Relaxed structures: Fm-3m MgO(100) on Pa-3 RuTe2(100)

5 cells of MgO(100) on 1 of RuTe2(100), with [031] along [010]; the film is strained by −3.0% and −3.0% in the plane and +2.0% along its normal. The learned potential PET-MAD placed the film on the substrate, for up to three pairs of terminations. DFT then relaxed up to 6 Å on each side of the interface, with the rest of the substrate held and the rest of the film rigid, and the same atoms of each slab alone.

The interface (45 Mg, 45 O, 14 Ru and 28 Te atoms), relaxed in r2SCAN+rVV10:
132
Lattice="6.4169 0 0 0 6.4169 0 0 0 56" pbc="T T F"
Te 5.562 2.361 7.526
Te 4.054 5.566 7.525
Ru 6.342 0.066 8.495
Ru 3.275 3.271 8.495
Te 2.391 0.839 9.076
Te 0.813 4.051 9.072
Te 5.585 0.839 10.764
Te 4.038 4.048 10.762
Ru 6.411 3.206 11.55
Ru 3.214 6.415 11.55
Te 2.395 2.395 12.364
Te 0.814 5.603 12.364
Te 5.603 2.395 13.945
Te 4.022 5.603 13.945
Ru 0 0 14.758
Ru 3.208 3.208 14.758
Te 2.395 0.814 15.572
Te 0.814 4.022 15.572
Te 5.603 0.814 17.153
Te 4.022 4.022 17.153
Ru 3.208 0 17.967
Ru 0 3.208 17.967
Te 2.395 2.395 18.781
Te 0.814 5.603 18.781
Te 5.603 2.395 20.361
Te 4.022 5.603 20.361
Ru 0 0 21.175
Ru 3.208 3.208 21.175
Te 2.395 0.814 21.989
Te 0.814 4.022 21.989
Te 5.595 0.82 23.566
Te 4.024 4.03 23.566
Ru 3.202 0.008 24.394
Ru 6.414 3.216 24.39
Te 2.386 2.391 25.177
Te 0.814 5.596 25.177
Te 5.59 2.389 26.826
Te 4.02 5.596 26.834
Ru 3.154 3.177 27.446
Ru 0.036 6.388 27.443
Te 2.321 0.901 28.338
Te 0.863 4.103 28.348
O 4.279 0.261 31.424
Mg 2.35 0.903 31.434
O 0.416 1.543 31.403
O 2.99 2.836 31.409
Mg 1.056 3.471 31.438
O 5.543 4.114 31.441
O 1.704 5.396 31.441
Mg 4.911 2.188 31.452
Mg 3.628 4.758 31.467
Mg 6.195 6.034 31.466
Mg 4.268 0.264 33.581
O 2.344 0.907 33.578
Mg 0.42 1.547 33.579
O 4.91 2.187 33.583
Mg 2.985 2.83 33.578
O 1.06 3.469 33.581
Mg 5.552 4.112 33.581
O 3.626 4.755 33.59
Mg 1.702 5.396 33.58
O 6.195 6.04 33.588
O 4.268 0.264 35.724
Mg 2.343 0.905 35.724
O 0.418 1.547 35.723
Mg 4.91 2.188 35.724
O 2.985 2.83 35.723
Mg 1.06 3.471 35.723
O 5.552 4.113 35.723
Mg 3.626 4.755 35.724
O 1.701 5.397 35.723
Mg 6.193 6.039 35.724
Mg 4.267 0.263 37.865
O 2.342 0.905 37.865
Mg 0.417 1.547 37.865
O 4.909 2.188 37.865
Mg 2.984 2.83 37.865
O 1.059 3.472 37.865
Mg 5.551 4.114 37.865
O 3.626 4.755 37.865
Mg 1.7 5.397 37.865
O 6.192 6.039 37.865
O 4.267 0.263 39.998
Mg 2.342 0.905 39.998
O 0.417 1.547 39.998
Mg 4.909 2.188 39.998
O 2.984 2.83 39.998
Mg 1.059 3.472 39.998
O 5.551 4.114 39.998
Mg 3.626 4.755 39.998
O 1.7 5.397 39.998
Mg 6.192 6.039 39.998
Mg 4.267 0.263 42.131
O 2.342 0.905 42.131
Mg 0.417 1.547 42.131
O 4.909 2.188 42.131
Mg 2.984 2.83 42.131
O 1.059 3.472 42.131
Mg 5.551 4.114 42.131
O 3.626 4.755 42.131
Mg 1.7 5.397 42.131
O 6.192 6.039 42.131
O 4.265 0.263 44.248
O 0.415 1.546 44.248
O 2.982 2.83 44.248
O 5.549 4.113 44.248
O 1.699 5.396 44.248
Mg 2.34 0.904 44.268
Mg 4.907 2.188 44.268
Mg 1.057 3.471 44.268
Mg 3.624 4.754 44.268
Mg 6.19 6.038 44.268
Mg 4.264 0.262 46.397
O 2.339 0.904 46.377
Mg 0.414 1.545 46.397
O 4.905 2.187 46.377
Mg 2.98 2.828 46.397
O 1.055 3.47 46.377
Mg 5.547 4.112 46.397
O 3.622 4.754 46.377
Mg 1.697 5.395 46.397
O 6.189 6.037 46.377
O 4.263 0.262 48.533
Mg 2.338 0.903 48.523
O 0.413 1.545 48.533
Mg 4.905 2.186 48.523
O 2.98 2.828 48.533
Mg 1.055 3.47 48.523
O 5.547 4.112 48.533
Mg 3.622 4.753 48.523
O 1.697 5.395 48.533
Mg 6.188 6.037 48.523

The strained slab of Fm-3m MgO(100) alone (45 Mg and 45 O atoms), relaxed in r2SCAN+rVV10:
90
Lattice="6.4169 0 0 0 6.4169 0 0 0 30.24" pbc="T T F"
O 4.256 0.27 6.541
O 0.406 1.553 6.541
O 2.973 2.836 6.541
O 5.54 4.12 6.541
O 1.689 5.403 6.541
Mg 2.331 0.911 6.578
Mg 4.898 2.195 6.578
Mg 1.048 3.478 6.578
Mg 3.614 4.761 6.578
Mg 6.181 6.045 6.578
Mg 4.256 0.27 8.701
O 2.331 0.911 8.707
Mg 0.406 1.553 8.701
O 4.898 2.195 8.707
Mg 2.973 2.836 8.701
O 1.048 3.478 8.707
Mg 5.54 4.12 8.701
O 3.615 4.761 8.707
Mg 1.689 5.403 8.701
O 6.181 6.045 8.707
O 4.256 0.27 10.846
Mg 2.331 0.911 10.846
O 0.406 1.553 10.846
Mg 4.898 2.195 10.846
O 2.973 2.837 10.846
Mg 1.048 3.478 10.846
O 5.54 4.12 10.846
Mg 3.615 4.762 10.846
O 1.69 5.403 10.846
Mg 6.181 6.045 10.846
Mg 4.257 0.27 12.987
O 2.332 0.911 12.987
Mg 0.406 1.553 12.987
O 4.898 2.195 12.987
Mg 2.973 2.837 12.987
O 1.048 3.478 12.987
Mg 5.54 4.12 12.987
O 3.615 4.762 12.987
Mg 1.69 5.403 12.987
O 6.182 6.045 12.987
O 4.257 0.27 15.12
Mg 2.332 0.911 15.12
O 0.406 1.553 15.12
Mg 4.898 2.195 15.12
O 2.973 2.837 15.12
Mg 1.048 3.478 15.12
O 5.54 4.12 15.12
Mg 3.615 4.762 15.12
O 1.69 5.403 15.12
Mg 6.182 6.045 15.12
Mg 4.257 0.27 17.253
O 2.332 0.911 17.253
Mg 0.406 1.553 17.253
O 4.898 2.195 17.253
Mg 2.973 2.837 17.253
O 1.048 3.478 17.253
Mg 5.54 4.12 17.253
O 3.615 4.762 17.253
Mg 1.69 5.403 17.253
O 6.182 6.045 17.253
O 4.255 0.269 19.37
Mg 2.33 0.91 19.39
O 0.405 1.553 19.37
Mg 4.896 2.194 19.39
O 2.971 2.836 19.37
Mg 1.046 3.477 19.39
O 5.538 4.119 19.37
Mg 3.613 4.761 19.39
O 1.688 5.403 19.37
Mg 6.18 6.044 19.39
Mg 4.253 0.268 21.519
O 2.328 0.91 21.5
Mg 0.403 1.551 21.519
O 4.895 2.193 21.5
Mg 2.97 2.835 21.519
O 1.045 3.477 21.5
Mg 5.537 4.118 21.519
O 3.612 4.76 21.5
Mg 1.687 5.402 21.519
O 6.178 6.044 21.5
Mg 2.328 0.909 23.645
Mg 4.894 2.193 23.645
Mg 1.044 3.476 23.645
Mg 3.611 4.76 23.645
Mg 6.178 6.043 23.645
O 4.253 0.268 23.655
O 0.403 1.551 23.655
O 2.97 2.835 23.655
O 5.536 4.118 23.655
O 1.686 5.402 23.655
